Relaxed crystal structures

Be2TeSe (P-4m2), relaxed in r2SCAN:
{"group": "P-4m2", "cell": {"a": 3.834, "c": 5.406}, "sites": [["Te", "1a", 0, 0, 0], ["Se", "1c", 0.5, 0.5, 0.5], ["Be", "2g", 0, 0.5, 0.2704]]}

Be4Te3Se (P-43m), relaxed in r2SCAN:
{"group": "P-43m", "cell": {"a": 5.539}, "sites": [["Se", "1a", 0, 0, 0], ["Te", "3c", 0, 0.5, 0.5], ["Be", "4e", 0.2395, 0.2395, 0.2395]]}

Be4TeSe3 (P-43m), relaxed in r2SCAN:
{"group": "P-43m", "cell": {"a": 5.292}, "sites": [["Te", "1a", 0, 0, 0], ["Se", "3c", 0, 0.5, 0.5], ["Be", "4e", 0.2599, 0.2599, 0.2599]]}

BeAl3As3Te (R3m), relaxed in r2SCAN:
{"group": "R3m", "cell": {"a": 4.016, "c": 39.296}, "sites": [["Be", "3a", 0, 0, 0], ["As", "3a", 0, 0, 0.0564], ["Al", "3a", 0, 0, 0.7436], ["As", "3a", 0, 0, 0.8068], ["Al", "3a", 0, 0, 0.4938], ["As", "3a", 0, 0, 0.557], ["Al", "3a", 0, 0, 0.2438], ["Te", "3a", 0, 0, 0.3114]]}

BeGaAsTe (R3m), relaxed in r2SCAN:
{"group": "R3m", "cell": {"a": 4.007, "c": 19.618}, "sites": [["Be", "3a", 0, 0, 0], ["As", "3a", 0, 0, 0.114], ["Ga", "3a", 0, 0, 0.4875], ["Te", "3a", 0, 0, 0.6242]]}

BeAlAsTe (Pmm2), relaxed in r2SCAN:
{"group": "Pmm2", "cell": {"a": 4.012, "b": 3.985, "c": 5.723}, "sites": [["Be", "1a", 0, 0, 0], ["As", "1b", 0, 0.5, 0.1947], ["Al", "1d", 0.5, 0.5, 0.4349], ["Te", "1c", 0.5, 0, 0.7401]]}

BeAlAsTe (P3m1), relaxed in r2SCAN:
{"group": "P3m1", "cell": {"a": 4.001, "c": 6.601}, "sites": [["Be", "1b", "1/3", "2/3", 0], ["As", "1b", "1/3", "2/3", 0.341], ["Al", "1c", "2/3", "1/3", 0.4609], ["Te", "1c", "2/3", "1/3", 0.8677]]}

BeAlAsTe (Pmn21), relaxed in r2SCAN:
{"group": "Pmn2_1", "cell": {"a": 4.011, "b": 8.015, "c": 5.672}, "sites": [["Be", "2a", 0, 0.1345, 0], ["As", "2a", 0, 0.3659, 0.7804], ["Al", "2a", 0, 0.6122, 0.035], ["Te", "2a", 0, 0.881, 0.7524]]}
